Relaxed structures: Fm-3m ScS(100) on I-42d SiO2(100)

8 cells of ScS(100) on 3 of SiO2(100), with [011] along [001]; the film is strained by −0.4% and −0.9% in the plane and +0.4% along its normal. The learned potential PET-MAD placed the film on the substrate, for up to three pairs of terminations. DFT then relaxed up to 6 Å on each side of the interface, with the rest of the substrate held and the rest of the film rigid, and the same atoms of each slab alone.

The interface (96 O, 40 S, 40 Sc and 48 Si atoms), relaxed in r2SCAN+rVV10:
224
Lattice="0 7.2981 0 -14.6569 0 0 0 0 46.08" pbc="T T F"
O -10.569 0.757 7.039
O -5.684 0.757 7.039
O -0.798 0.757 7.039
O -13.589 2.741 7.713
O -8.704 2.741 7.713
O -3.818 2.741 7.713
Si -9.939 1.635 8.097
Si -5.054 1.635 8.097
Si -0.168 1.635 8.097
Si -12.487 3.279 8.677
Si -7.601 3.279 8.677
Si -2.716 3.279 8.677
O -11.031 2.753 8.826
O -6.146 2.753 8.826
O -1.26 2.753 8.826
O -14.115 1.015 9.475
O -9.229 1.015 9.475
O -4.343 1.015 9.475
O -12.794 4.591 9.496
O -7.909 4.591 9.496
O -3.023 4.591 9.496
O -10.913 6.358 10.154
O -6.028 6.358 10.154
O -1.142 6.358 10.154
Si -14.616 0.046 10.661
Si -9.73 0.046 10.661
Si -4.845 0.046 10.661
Si -12.168 5.525 10.706
Si -7.282 5.525 10.706
Si -2.396 5.525 10.706
O -13.365 6.47 11.196
O -8.48 6.47 11.196
O -3.594 6.47 11.196
O -10.299 0.913 11.902
O -5.414 0.913 11.902
O -0.528 0.913 11.902
O -11.689 4.554 11.894
O -6.803 4.554 11.894
O -1.917 4.554 11.894
O -13.435 2.737 12.6
O -8.55 2.737 12.6
O -3.664 2.737 12.6
Si -9.771 1.825 13.127
Si -4.886 1.825 13.127
Si 0 1.825 13.127
Si -12.214 3.649 13.127
Si -7.329 3.649 13.127
Si -2.443 3.649 13.127
O -10.993 2.737 13.655
O -6.107 2.737 13.655
O -1.221 2.737 13.655
O -14.13 0.912 14.349
O -9.244 0.912 14.349
O -4.359 0.912 14.349
O -12.741 4.561 14.349
O -7.856 4.561 14.349
O -2.97 4.561 14.349
O -10.993 6.386 15.043
O -6.107 6.386 15.043
O -1.221 6.386 15.043
Si -9.771 0 15.57
Si -4.886 0 15.57
Si 0 0 15.57
Si -12.214 5.474 15.57
Si -7.329 5.474 15.57
Si -2.443 5.474 15.57
O -13.435 6.386 16.097
O -8.55 6.386 16.097
O -3.664 6.386 16.097
O -10.299 0.912 16.792
O -5.413 0.912 16.792
O -0.527 0.912 16.792
O -11.687 4.561 16.792
O -6.801 4.561 16.792
O -1.916 4.561 16.792
O -13.435 2.737 17.486
O -8.55 2.737 17.486
O -3.664 2.737 17.486
Si -9.771 1.825 18.013
Si -4.886 1.825 18.013
Si 0 1.825 18.013
Si -12.214 3.649 18.013
Si -7.329 3.649 18.013
Si -2.443 3.649 18.013
O -10.993 2.737 18.54
O -6.107 2.737 18.54
O -1.221 2.737 18.54
O -14.13 0.912 19.234
O -9.244 0.912 19.234
O -4.359 0.912 19.234
O -12.741 4.561 19.234
O -7.856 4.561 19.234
O -2.97 4.561 19.234
O -10.993 6.386 19.929
O -6.107 6.386 19.929
O -1.221 6.386 19.929
Si -9.771 0 20.456
Si -4.886 0 20.456
Si 0 0 20.456
Si -12.214 5.474 20.456
Si -7.329 5.474 20.456
Si -2.443 5.474 20.456
O -13.437 6.381 20.991
O -8.539 6.397 20.984
O -3.663 6.375 20.979
O -6.872 4.446 21.615
O -11.664 4.494 21.606
O -1.876 4.521 21.621
O -10.311 0.88 21.712
O -5.359 0.858 21.738
O -0.491 0.953 21.674
O -3.781 2.845 22.337
O -13.585 2.929 22.519
O -8.669 2.68 22.59
Si -2.515 3.695 22.844
Si -4.895 1.836 22.94
Si -0.089 1.889 22.929
Si -7.379 3.592 22.891
Si -12.251 3.754 22.91
Si -9.918 1.745 23.031
O -6.189 2.651 23.419
O -1.386 2.709 23.44
O -11.147 2.719 23.47
O -2.979 4.77 23.963
O -12.601 4.945 23.957
O -7.712 4.636 24.063
O -14.253 0.977 24.167
O -9.601 0.785 24.286
O -4.284 1.121 24.254
O -5.592 6.255 24.659
O -0.768 5.991 24.846
Si -2.246 5.423 25.229
Si -6.92 5.469 25.186
Si -0.001 0.034 25.426
Si -12.177 5.453 25.424
O -10.626 5.903 25.441
Si -4.72 0.101 25.48
O -8.021 6.541 25.691
Si -9.552 7.194 25.683
O -3.088 6.761 25.786
O -13.093 6.803 25.92
O -6.365 4.472 26.345
O -12.63 4.292 26.441
O -2.159 4.342 26.409
Sc -2.065 0.378 27.554
Sc -13.229 0.358 27.94
Sc -5.903 4.14 28.127
Sc -5.796 0.458 28.211
Sc -13.13 4.078 28.254
Sc -2.175 4.082 28.278
Sc -9.544 0.483 28.41
S -11.377 2.231 28.44
S -3.96 2.233 28.398
S -7.684 2.273 28.378
S -0.353 2.225 28.455
S -3.988 5.94 28.548
S -0.371 5.932 28.521
S -11.349 5.951 28.585
S -7.7 5.951 28.59
Sc -9.524 4.1 28.651
S -13.177 0.447 31.018
S -5.859 0.454 31.017
S -13.193 4.092 31.038
S -5.837 4.088 31.013
S -2.184 4.09 31.042
S -2.19 0.444 31.051
S -9.509 0.455 31.077
Sc -0.372 2.247 31.107
Sc -11.33 2.277 31.081
Sc -7.702 2.287 31.057
Sc -4.002 2.251 31.08
S -9.519 4.09 31.129
Sc -11.321 5.915 31.127
Sc -7.702 5.908 31.123
Sc -4.012 5.936 31.116
Sc -0.371 5.936 31.134
Sc -13.179 0.447 33.683
Sc -9.515 0.447 33.683
Sc -5.85 0.447 33.683
Sc -2.186 0.447 33.683
S -11.347 2.272 33.683
S -7.683 2.272 33.683
S -4.018 2.272 33.683
S -0.354 2.272 33.683
Sc -13.179 4.096 33.683
Sc -9.515 4.096 33.683
Sc -5.85 4.096 33.683
Sc -2.186 4.096 33.683
S -11.347 5.921 33.683
S -7.683 5.921 33.683
S -4.018 5.921 33.683
S -0.354 5.921 33.683
S -13.18 0.442 36.228
S -9.516 0.442 36.228
S -5.851 0.442 36.228
S -2.187 0.442 36.228
S -13.18 4.091 36.228
S -9.516 4.091 36.228
S -5.851 4.091 36.228
S -2.187 4.091 36.228
Sc -11.346 2.268 36.314
Sc -7.681 2.268 36.314
Sc -4.017 2.268 36.314
Sc -0.353 2.268 36.314
Sc -11.346 5.917 36.314
Sc -7.681 5.917 36.314
Sc -4.017 5.917 36.314
Sc -0.353 5.917 36.314
Sc -13.179 0.441 38.693
Sc -9.515 0.441 38.693
Sc -5.851 0.441 38.693
Sc -2.186 0.441 38.693
Sc -13.179 4.091 38.693
Sc -9.515 4.091 38.693
Sc -5.851 4.091 38.693
Sc -2.186 4.091 38.693
S -11.347 2.266 39.008
S -7.683 2.266 39.008
S -4.019 2.266 39.008
S -0.354 2.266 39.008
S -11.347 5.915 39.008
S -7.683 5.915 39.008
S -4.019 5.915 39.008
S -0.354 5.915 39.008

The strained slab of Fm-3m ScS(100) alone (40 S and 40 Sc atoms), relaxed in r2SCAN+rVV10:
80
Lattice="0 7.2981 0 -14.6569 0 0 0 0 24" pbc="T T F"
S -11.355 2.292 6.653
S -7.691 2.292 6.654
S -4.026 2.292 6.653
S -0.362 2.292 6.653
S -11.355 5.941 6.653
S -7.691 5.941 6.653
S -4.026 5.941 6.653
S -0.362 5.941 6.653
Sc -13.187 0.467 7
Sc -9.523 0.467 6.999
Sc -5.859 0.467 7
Sc -2.195 0.467 7
Sc -13.187 4.116 7
Sc -9.523 4.116 7
Sc -5.859 4.116 7
Sc -2.195 4.116 7
Sc -11.355 2.293 9.35
Sc -11.355 5.941 9.35
Sc -7.691 5.941 9.35
Sc -4.026 5.941 9.35
Sc -0.362 5.941 9.35
Sc -7.69 2.293 9.35
Sc -4.026 2.292 9.35
Sc -0.362 2.293 9.35
S -13.187 0.468 9.455
S -9.523 0.468 9.455
S -5.858 0.468 9.455
S -2.194 0.468 9.455
S -13.187 4.117 9.455
S -9.523 4.117 9.455
S -5.858 4.117 9.455
S -2.194 4.117 9.455
Sc -13.187 0.47 12.005
Sc -9.523 0.47 12.005
Sc -5.858 0.47 12.005
Sc -2.194 0.47 12.005
S -11.355 2.295 12.005
S -7.691 2.295 12.005
S -4.026 2.295 12.005
S -0.362 2.295 12.005
Sc -13.187 4.119 12.005
Sc -9.523 4.119 12.005
Sc -5.858 4.119 12.005
Sc -2.194 4.119 12.005
S -11.355 5.944 12.005
S -7.691 5.944 12.005
S -4.026 5.944 12.005
S -0.362 5.944 12.005
S -13.188 0.466 14.55
S -9.524 0.466 14.55
S -5.859 0.466 14.55
S -2.195 0.466 14.55
Sc -11.354 2.291 14.636
Sc -7.689 2.291 14.636
Sc -4.025 2.291 14.636
Sc -0.361 2.291 14.636
S -13.188 4.115 14.55
S -9.524 4.115 14.55
S -5.859 4.115 14.55
S -2.195 4.115 14.55
Sc -11.354 5.94 14.636
Sc -7.689 5.94 14.636
Sc -4.025 5.94 14.636
Sc -0.361 5.94 14.636
Sc -13.187 0.465 17.015
Sc -9.523 0.465 17.015
Sc -5.859 0.465 17.015
Sc -2.194 0.465 17.015
Sc -13.187 4.114 17.015
Sc -9.523 4.114 17.015
Sc -5.859 4.114 17.015
Sc -2.194 4.114 17.015
S -11.355 2.29 17.33
S -7.691 2.29 17.33
S -4.027 2.29 17.33
S -0.362 2.29 17.33
S -11.355 5.939 17.33
S -7.691 5.939 17.33
S -4.027 5.939 17.33
S -0.362 5.939 17.33
